Relaxed surfaces of SiNi2Al (Fm-3m)

Miller indices refer to the conventional cell with roughly a = 5.6 Å. A slab's termination, or an adsorbate's site, needn't be the most stable one. Unless it was free, the lattice is the bulk crystal's, which may come from another functional.

A (110) slab (7 Al, 14 Ni and 7 Si atoms), relaxed in r2SCAN:
28
Lattice="3.9809 0 0 0 5.6298 0 0 0 25.9226" pbc="T T F"
Al 0 2.815 6.806
Si 0 0 7.002
Ni 1.99 1.368 7.074
Ni 1.99 4.262 7.074
Si 1.99 2.815 8.91
Al 1.99 0 8.997
Ni 0 1.441 9.001
Ni 0 4.188 9.001
Si 0 0 10.954
Ni 1.99 1.413 10.987
Al 0 2.815 10.982
Ni 1.99 4.216 10.987
Al 1.99 0 12.961
Ni 0 1.395 12.961
Si 1.99 2.815 12.961
Ni 0 4.235 12.961
Ni 1.99 1.413 14.935
Al 0 2.815 14.941
Ni 1.99 4.216 14.935
Si 0 0 14.969
Al 1.99 0 16.925
Ni 0 1.441 16.921
Ni 0 4.188 16.921
Si 1.99 2.815 17.013
Ni 1.99 1.368 18.849
Ni 1.99 4.262 18.849
Si 0 0 18.921
Al 0 2.815 19.116

A (331) slab (16 Al, 32 Ni and 16 Si atoms), relaxed in r2SCAN with the first 26 atoms held:
64
Lattice="7.9617 0 0 1.9904 8.6761 0 0 0 24.3125" pbc="T T F"
Al 3.981 3.653 10.219
Al 7.962 3.653 10.219
Ni 1.99 2.283 10.542
Ni 5.971 2.283 10.542
Si 3.981 0.913 10.865
Si 7.962 0.913 10.865
Ni 3.981 8.219 11.188
Ni 7.962 8.219 11.188
Al 1.99 6.85 11.51
Al 5.971 6.85 11.51
Ni 3.981 5.48 11.833
Ni 7.962 5.48 11.833
Si 1.99 4.11 12.156
Si 5.971 4.11 12.156
Ni 3.981 2.74 12.479
Ni 7.962 2.74 12.479
Al 1.99 1.37 12.802
Al 5.971 1.37 12.802
Ni 0 0 13.125
Ni 3.981 0 13.125
Si 3.981 7.306 13.448
Si 7.962 7.306 13.448
Ni 1.99 5.936 13.771
Ni 5.971 5.936 13.771
Al 3.981 4.566 14.094
Al 7.962 4.566 14.094
Si 2.001 8.499 7.123
Al 1.998 5.801 7.433
Al 5.977 5.895 7.475
Ni 3.909 7.143 7.541
Ni 8.048 7.144 7.543
Ni 3.993 4.535 8.062
Ni 7.961 4.553 8.067
Si 1.992 3.228 8.27
Si 5.981 3.242 8.272
Ni 7.967 1.901 8.564
Al 2.02 0.529 8.683
Al 5.952 0.534 8.674
Ni 3.987 1.946 8.706
Ni 5.976 7.815 9.229
Ni 1.992 7.785 9.369
Si 3.987 6.384 9.601
Si 7.957 6.389 9.606
Ni 1.99 5.024 9.934
Ni 5.973 5.05 9.936
Ni 1.989 3.169 14.376
Ni 5.972 3.195 14.378
Si 3.974 1.835 14.712
Si 7.966 1.83 14.707
Ni 5.97 0.435 14.943
Ni 1.985 0.405 15.084
Ni 3.974 6.274 15.607
Al 2.01 7.685 15.638
Al 5.942 7.691 15.629
Ni 7.956 6.318 15.748
Si 1.981 4.978 16.04
Si 5.97 4.992 16.042
Ni 7.962 3.667 16.246
Ni 3.968 3.684 16.25
Ni 4.053 1.077 16.771
Ni 7.876 1.076 16.77
Al 1.985 2.324 16.837
Al 5.964 2.419 16.88
Si 7.951 8.396 17.19

A (211) slab (9 Al, 18 Ni and 9 Si atoms), relaxed in r2SCAN:
36
Lattice="3.9809 0 0 0 9.7511 0 0 0 23.1734" pbc="T T F"
Al 1.99 8.098 6.933
Si 1.99 3.211 7.089
Ni 1.99 0.82 7.203
Ni 1.99 5.681 7.212
Al 0 4.734 7.944
Si 0 9.66 7.956
Ni 0 2.29 8.121
Ni 0 7.236 8.13
Si 1.99 6.491 9.3
Ni 1.99 8.913 9.305
Al 1.99 1.623 9.357
Ni 1.99 4.063 9.367
Si 0 3.226 10.416
Ni 0 5.646 10.392
Al 0 8.098 10.391
Ni 0 0.788 10.488
Si 1.99 0 11.587
Ni 1.99 2.456 11.617
Al 1.99 4.876 11.587
Ni 1.99 7.295 11.556
Ni 0 8.963 12.685
Al 0 1.653 12.783
Ni 0 4.105 12.782
Si 0 6.525 12.757
Ni 1.99 5.688 13.806
Al 1.99 8.128 13.816
Ni 1.99 0.838 13.869
Si 1.99 3.26 13.874
Ni 0 2.516 15.043
Ni 0 7.461 15.053
Si 0 0.091 15.218
Al 0 5.017 15.229
Ni 1.99 4.07 15.961
Ni 1.99 8.931 15.97
Si 1.99 6.54 16.085
Al 1.99 1.654 16.241
